Relaxed surfaces of HfZr3C2 (R-3m)

Miller indices refer to the conventional cell with roughly a = 6.6 Å, c = 16.2 Å. A slab's termination, or an adsorbate's site, needn't be the most stable one. Unless it was free, the lattice is the bulk crystal's, which may come from another functional.

A (01-12) slab with HfZr7 beyond the crystal's formula (C10Hf6Zr22), relaxed in r2SCAN:
38
Lattice="6.6224 0 0 0 6.6438 0 0 0 29.1698" pbc="T T F"
Zr 1.606 1.7 7.745
Zr 5.016 1.7 7.745
Zr 1.637 5.013 7.765
Zr 4.986 5.013 7.765
Zr 3.311 3.369 9.768
Hf 3.311 6.61 9.758
Hf 0 3.45 9.921
Zr 0 6.643 9.907
C 1.666 5.018 9.965
C 4.956 5.018 9.965
C 0 0.046 12.24
C 0 3.36 12.236
Zr 1.576 5.033 12.173
Zr 5.047 5.033 12.173
Zr 1.585 1.696 12.289
Zr 5.038 1.696 12.289
Zr 0 0.12 14.53
Hf 0 3.257 14.507
C 1.656 1.714 14.585
C 4.967 1.714 14.585
Zr 3.311 3.309 14.64
Hf 3.311 0.171 14.663
C 3.311 0.068 16.934
Zr 1.727 1.732 16.881
Zr 4.896 1.732 16.881
C 3.311 3.382 16.93
Zr 1.735 5.039 16.997
Zr 4.887 5.039 16.997
C 1.645 5.054 19.205
C 4.978 5.054 19.205
Hf 3.311 6.622 19.249
Zr 3.311 3.429 19.263
Zr 0 0.059 19.401
Hf 0 3.462 19.412
Zr 1.705 1.728 21.425
Zr 4.917 1.728 21.425
Zr 1.675 5.059 21.405
Zr 4.948 5.059 21.405

A (01-12) slab with Hf3Zr17 beyond the crystal's formula (C18Hf12Zr44), relaxed in r2SCAN:
74
Lattice="6.6438 0 0 0 13.2449 0 0 0 29.1698" pbc="T T F"
Zr 5.009 1.606 7.8
Zr 5.024 4.912 7.797
Zr 1.718 4.972 7.792
Zr 1.704 8.198 7.765
Zr 5.016 8.225 7.775
Zr 1.688 11.612 7.759
Zr 5.001 11.618 7.784
Zr 1.706 1.596 7.864
Hf 0.015 3.321 9.781
Zr 3.373 3.309 9.801
Zr 3.373 9.902 9.773
Hf 6.605 9.911 9.765
Zr 0.001 6.602 9.926
Hf 3.464 6.595 9.942
Hf 3.411 13.176 9.903
Zr 6.634 13.197 9.888
C 5.034 4.935 10.001
C 5.022 8.264 9.974
C 5.01 11.529 9.986
Zr 5.023 1.582 12.184
Zr 5.044 5.03 12.199
Zr 5.039 8.194 12.182
Zr 5.022 11.679 12.18
C 0.034 13.243 12.226
C 3.347 13.242 12.218
Zr 1.686 1.585 12.258
Zr 1.704 5.043 12.298
C 0.053 6.625 12.253
C 3.37 6.621 12.25
Zr 1.704 8.204 12.296
Zr 1.686 11.664 12.285
Zr 0.112 0.008 14.511
Hf 3.255 0.009 14.485
Zr 0.123 6.628 14.539
Hf 3.261 6.623 14.519
C 1.708 1.655 14.577
Zr 3.305 3.306 14.631
C 1.714 4.967 14.585
C 1.721 8.279 14.593
C 1.714 11.589 14.585
Hf 0.167 3.31 14.651
Hf 0.174 9.925 14.685
Zr 3.316 9.926 14.659
Zr 1.725 1.729 16.874
C 0.058 3.313 16.919
C 3.376 3.308 16.917
Zr 1.724 4.89 16.871
Zr 1.742 8.348 16.912
C 3.394 9.936 16.944
Zr 1.742 11.514 16.885
Zr 5.033 1.74 16.988
Zr 5.028 4.903 16.971
Zr 5.049 8.352 16.986
C 0.081 9.936 16.952
Zr 5.051 11.5 16.99
C 5.05 1.67 19.196
Zr 3.428 3.331 19.244
Hf 6.608 3.339 19.228
C 5.038 4.999 19.169
C 5.062 11.65 19.184
Hf 0.018 10.003 19.267
Zr 3.438 9.981 19.281
Zr 0.055 0.031 19.396
Hf 3.468 0.023 19.404
Zr 0.056 6.625 19.369
Hf 3.413 6.613 19.389
Zr 1.722 8.337 21.305
Zr 1.725 1.735 21.405
Zr 5.056 1.708 21.395
Zr 1.71 4.961 21.378
Zr 5.048 5.022 21.373
Zr 5.064 8.328 21.37
Zr 1.74 11.566 21.411
Zr 5.071 11.56 21.386

A (01-12) slab with Hf2Zr10 beyond the crystal's formula (C8Hf6Zr22), relaxed in r2SCAN:
36
Lattice="6.6224 0 0 0 6.6438 0 0 0 29.1698" pbc="T T F"
Zr 1.694 1.706 7.813
Zr 1.715 5.013 7.824
Zr 5.056 5.011 7.817
Zr 5.065 1.709 7.885
Hf 3.334 0.007 9.794
Zr 3.353 3.376 9.812
Hf 0.1 3.424 9.923
Zr 0.075 6.638 9.908
C 1.748 5.025 10.032
C -0.001 0.04 12.239
C 0.006 3.357 12.233
Zr 1.581 5.032 12.21
Zr 5.044 5.029 12.2
Zr 1.576 1.693 12.296
Zr 5.042 1.694 12.265
Zr 6.608 0.115 14.522
Hf 6.613 3.259 14.499
C 1.656 1.714 14.585
C 4.967 1.714 14.585
Zr 3.326 3.314 14.648
Hf 3.321 0.17 14.671
C 3.305 0.071 16.937
Zr 1.736 1.735 16.874
Zr 4.892 1.734 16.905
C 3.312 3.389 16.931
Zr 1.731 5.04 16.96
Zr 4.889 5.043 16.97
C 1.563 5.047 19.138
Hf 3.212 0.004 19.247
Zr 3.236 3.434 19.262
Zr 6.581 0.052 19.357
Hf 6.599 3.422 19.376
Zr 4.869 1.72 21.285
Zr 1.597 5.059 21.346
Zr 1.617 1.722 21.357
Zr 4.878 5.061 21.353

A (01-12) slab with Zr8 beyond the crystal's formula (C16Hf8Zr32), relaxed in r2SCAN:
56
Lattice="6.6438 0 0 0 13.2449 0 0 0 24.4795" pbc="T T F"
C 0.033 9.934 7.547
C 3.321 9.934 7.519
Zr 1.703 1.661 7.742
Zr 1.703 4.962 7.742
Zr 1.687 8.4 7.679
Zr 4.994 8.379 7.669
Zr 1.687 11.467 7.679
Zr 4.994 11.489 7.669
Zr 5.016 1.657 7.762
Zr 5.016 4.966 7.762
Zr 3.378 3.311 9.799
Hf 6.604 3.311 9.778
Hf 3.46 0.017 9.92
Zr 6.631 0.017 9.906
Hf 3.46 6.606 9.92
Zr 6.631 6.605 9.906
C 5.017 8.291 9.924
Zr 3.395 9.934 9.872
Hf 6.58 9.934 9.851
C 5.017 11.576 9.924
C 5.018 1.662 9.96
C 5.018 4.96 9.96
C 0.043 0 12.24
C 3.364 0 12.24
Zr 5.033 1.573 12.169
Zr 5.033 5.05 12.169
C 0.043 6.622 12.24
C 3.364 6.622 12.24
Zr 5.031 8.19 12.184
Zr 5.031 11.677 12.184
Zr 1.698 1.568 12.295
Zr 1.698 5.055 12.295
Zr 1.696 8.195 12.31
Zr 1.696 11.672 12.31
C 1.711 8.285 14.52
C 1.711 11.582 14.52
C 1.712 1.669 14.556
Hf 0.148 3.311 14.628
Zr 3.334 3.311 14.607
C 1.712 4.953 14.556
Zr 0.098 6.64 14.573
Hf 3.269 6.639 14.559
Zr 0.098 13.228 14.573
Hf 3.269 13.228 14.559
Hf 0.125 9.934 14.701
Zr 3.35 9.934 14.681
Zr 1.713 8.279 16.718
Zr 5.026 8.283 16.738
Zr 1.713 11.588 16.718
Zr 5.026 11.584 16.738
Zr 1.735 1.756 16.811
Zr 5.042 1.777 16.801
Zr 5.042 4.845 16.801
Zr 1.735 4.866 16.811
C 0.052 3.311 16.932
C 3.408 3.311 16.96

A (01-12) slab with HfZr11 beyond the crystal's formula (C14Hf8Zr32), relaxed in r2SCAN:
54
Lattice="6.6438 0 0 0 13.2449 0 0 0 24.4795" pbc="T T F"
C 0.017 9.934 7.538
Zr 1.694 1.623 7.733
Zr 1.694 4.999 7.733
Zr 1.606 8.344 7.719
Zr 5.019 8.352 7.711
Zr 1.606 11.523 7.719
Zr 5.019 11.515 7.711
Zr 5.014 1.64 7.759
Zr 5.014 4.982 7.759
Zr 3.361 3.311 9.778
Hf 6.599 3.311 9.759
Zr 3.398 9.934 9.826
Zr 6.635 0.016 9.91
Hf 3.455 6.626 9.904
Zr 6.635 6.607 9.91
Hf 6.604 9.934 9.864
Hf 3.455 13.241 9.904
C 5.005 1.664 9.961
C 5.005 4.958 9.961
C 5.037 8.293 9.958
C 5.037 11.575 9.958
C 0.043 0 12.24
C 3.364 0 12.24
Zr 5.022 1.579 12.165
Zr 5.022 5.044 12.165
C 0.043 6.622 12.24
C 3.364 6.622 12.24
Zr 5.033 8.192 12.185
Zr 5.033 11.675 12.185
Zr 1.696 1.57 12.294
Zr 1.696 5.052 12.294
Zr 1.707 8.201 12.314
Zr 1.707 11.666 12.314
C 1.692 1.67 14.522
C 1.692 4.952 14.522
C 1.724 8.287 14.519
C 1.724 11.58 14.519
Hf 3.273 0.004 14.575
Hf 0.125 3.311 14.615
Zr 0.094 6.638 14.569
Hf 3.273 6.619 14.575
Zr 0.094 13.229 14.569
Zr 3.331 3.311 14.654
Hf 0.13 9.934 14.72
Zr 3.368 9.934 14.702
Zr 5.035 8.246 16.746
Zr 1.715 8.263 16.721
Zr 1.715 11.605 16.721
Zr 5.035 11.621 16.746
Zr 1.71 1.73 16.769
Zr 5.123 1.722 16.76
Zr 1.71 4.893 16.769
Zr 5.123 4.901 16.76
C 0.068 3.311 16.941

A (01-12) slab with C2Zr4 beyond the crystal's formula (C10Hf4Zr16), relaxed in r2SCAN:
30
Lattice="6.6224 0 0 0 6.6438 0 0 0 24.4795" pbc="T T F"
C 3.311 0.04 7.545
C 3.311 3.321 7.522
Zr 1.781 1.689 7.675
Zr 4.842 1.689 7.675
Zr 1.755 5 7.66
Zr 4.868 5 7.66
Hf 3.311 6.579 9.849
Zr 3.311 3.405 9.873
Hf 0 3.477 9.945
C 1.666 5.016 9.907
C 4.957 5.016 9.907
Zr 0 6.607 9.932
C 0 0.043 12.24
C 0 3.364 12.24
Zr 1.567 5.032 12.182
Zr 5.055 5.032 12.182
Zr 1.567 1.697 12.298
Zr 5.055 1.697 12.298
Zr 0 0.122 14.548
Hf 0 3.251 14.534
Hf 3.311 0.15 14.631
C 1.666 1.712 14.573
C 4.957 1.712 14.573
Zr 3.311 3.324 14.606
Zr 1.755 1.729 16.819
Zr 4.868 1.729 16.819
Zr 1.781 5.04 16.805
Zr 4.842 5.04 16.805
C 3.311 0.045 16.935
C 3.311 3.407 16.958

A (01-12) slab with Hf3Zr5 beyond the crystal's formula (C10Hf8Zr20), relaxed in r2SCAN:
38
Lattice="6.6224 0 0 0 6.6438 0 0 0 29.2343" pbc="T T F"
Zr 0 -0.001 7.76
Zr 3.311 3.342 7.799
Hf 0 3.371 7.804
Hf 3.311 0.013 7.852
Zr 1.684 1.686 9.811
Zr 4.938 1.686 9.811
Zr 1.704 4.998 9.919
Zr 4.919 4.998 9.919
C 3.311 0.025 10.006
C 3.311 3.332 9.992
Zr 3.311 3.419 12.191
Hf 3.311 6.549 12.189
C 1.651 5.01 12.268
C 4.972 5.01 12.268
Zr 0 6.615 12.334
Hf 0 3.468 12.354
C 0 0.043 14.617
C 0 3.364 14.617
Zr 1.579 5.034 14.575
Zr 5.044 5.034 14.575
Zr 1.579 1.695 14.659
Zr 5.044 1.695 14.659
Zr 0 0.114 16.9
Hf 0 3.261 16.88
Hf 3.311 0.18 17.046
C 1.651 1.718 16.966
C 4.972 1.718 16.966
Zr 3.311 3.31 17.043
C 3.311 0.06 19.228
C 3.311 3.397 19.242
Zr 1.704 1.731 19.315
Zr 4.919 1.731 19.315
Zr 1.684 5.043 19.423
Zr 4.938 5.043 19.423
Hf 3.311 0.072 21.382
Hf 0 3.358 21.43
Zr 3.311 3.387 21.435
Zr 0 0.086 21.474

A (01-12) slab with C2Hf2Zr2 beyond the crystal's formula (C10Hf6Zr14), relaxed in r2SCAN:
30
Lattice="6.6224 0 0 0 6.6438 0 0 0 24.544" pbc="T T F"
C 1.639 1.661 7.536
C 4.983 1.661 7.536
Zr 0 0.13 7.67
Hf 3.311 0.142 7.728
Hf 0 3.162 7.706
Zr 3.311 3.238 7.687
C 3.311 0.032 9.939
Zr 1.712 1.692 9.91
Zr 4.911 1.692 9.91
C 3.311 3.33 9.931
Zr 1.738 4.994 9.947
Zr 4.884 4.994 9.947
Zr 3.311 3.432 12.197
Hf 3.311 6.546 12.179
C 1.656 5.015 12.272
C 4.967 5.015 12.272
Zr 0 6.597 12.347
Hf 0 3.484 12.365
C 0 0.055 14.613
Zr 1.6 1.694 14.634
Zr 5.023 1.694 14.634
C 0 3.354 14.605
Zr 1.573 5.035 14.597
Zr 5.049 5.035 14.597
Hf 3.311 0.224 16.838
Hf 0 3.244 16.816
Zr 0 0.148 16.857
Zr 3.311 3.256 16.874
C 1.672 1.725 17.008
C 4.95 1.725 17.008

A (01-12) slab with Hf4Zr4 beyond the crystal's formula (C16Hf12Zr28), relaxed in r2SCAN:
56
Lattice="6.6438 0 0 0 13.2449 0 0 0 24.544" pbc="T T F"
C 1.655 1.62 7.519
C 1.653 11.612 7.536
Zr 3.277 3.254 7.719
Zr 6.636 6.635 7.739
Zr 3.276 9.98 7.74
Zr 0.133 13.24 7.699
Hf 3.151 13.239 7.73
Hf 0.095 3.257 7.769
Hf 3.397 6.634 7.783
Hf 0.088 9.979 7.791
Zr 1.69 4.951 9.801
Zr 1.687 8.299 9.822
Zr 1.693 1.705 9.911
Zr 4.991 1.729 9.948
Zr 5.006 4.906 9.879
Zr 5.001 8.345 9.91
Zr 1.69 11.536 9.922
C 0.035 3.284 9.96
C 3.329 3.298 9.952
C 3.323 9.949 9.985
C 0.035 9.963 9.994
Zr 4.986 11.509 9.975
Zr 3.431 3.322 12.171
Hf 6.548 3.319 12.158
C 5.017 4.979 12.232
Zr 3.413 9.922 12.218
Hf 6.552 9.926 12.206
C 5.015 1.656 12.272
Hf 3.477 6.63 12.338
Zr 6.616 6.634 12.326
C 5.015 8.278 12.272
C 5.012 11.577 12.313
Hf 3.482 13.237 12.386
Zr 6.598 13.234 12.373
C 3.351 6.593 14.55
C 0.056 0.013 14.592
C 3.35 0.027 14.584
Zr 1.693 1.606 14.633
Zr 5.039 1.582 14.596
Zr 1.696 5.02 14.622
Zr 5.044 5.047 14.569
C 0.062 6.607 14.559
Zr 5.028 8.211 14.634
Zr 1.699 8.257 14.722
Zr 1.696 11.605 14.743
Zr 5.023 11.65 14.665
Zr 0.109 0.058 16.825
Hf 3.291 0.055 16.775
Hf 0.235 3.317 16.814
Zr 3.253 3.316 16.845
Zr 0.109 6.576 16.804
Hf 3.298 6.578 16.753
Zr 3.393 9.921 16.805
Hf 6.633 9.922 16.761
C 1.731 1.691 17.025
C 1.733 4.944 17.008

A (01-12) slab with C2Zr8 beyond the crystal's formula (C18Hf8Zr32), relaxed in r2SCAN:
58
Lattice="6.6438 0 0 0 13.2449 0 0 0 24.4795" pbc="T T F"
C 0.014 3.311 7.505
C 0.031 9.934 7.541
C 3.321 9.934 7.514
Zr 1.579 1.727 7.7
Zr 5.03 1.72 7.7
Zr 1.579 4.896 7.7
Zr 5.03 4.902 7.7
Zr 1.682 8.401 7.677
Zr 4.989 8.375 7.659
Zr 1.682 11.466 7.677
Zr 4.989 11.492 7.659
Zr 3.403 3.311 9.82
Hf 6.571 9.934 9.849
Hf 3.465 0.016 9.924
Zr 6.61 0.003 9.928
C 5.021 1.667 9.936
Hf 6.598 3.311 9.853
C 5.021 4.956 9.936
Hf 3.465 6.607 9.924
Zr 6.61 6.619 9.928
C 5.006 8.292 9.912
Zr 3.39 9.934 9.865
C 5.006 11.576 9.912
C 0.043 0 12.24
C 3.364 0 12.24
Zr 5.034 1.568 12.176
Zr 5.034 5.055 12.176
C 0.043 6.622 12.24
C 3.364 6.622 12.24
Zr 5.023 8.192 12.178
Zr 5.023 11.676 12.178
Zr 1.706 1.569 12.302
Zr 1.706 5.053 12.302
Zr 1.695 8.19 12.303
Zr 1.695 11.677 12.303
C 1.708 8.289 14.543
C 1.708 11.578 14.543
C 1.723 1.669 14.568
Hf 0.158 3.311 14.631
Zr 3.339 3.311 14.615
C 1.723 4.953 14.568
Zr 0.119 6.626 14.552
Hf 3.264 6.638 14.555
Hf 0.131 9.934 14.627
Zr 0.119 13.242 14.552
Hf 3.264 13.229 14.555
Zr 3.326 9.934 14.66
Zr 1.74 1.753 16.82
Zr 5.047 1.779 16.802
Zr 5.047 4.844 16.802
Zr 1.74 4.87 16.82
Zr 1.699 8.342 16.78
Zr 5.149 8.349 16.779
Zr 1.699 11.525 16.78
Zr 5.149 11.518 16.779
C 0.054 3.311 16.938
C 3.408 3.311 16.965
C 0.071 9.934 16.975
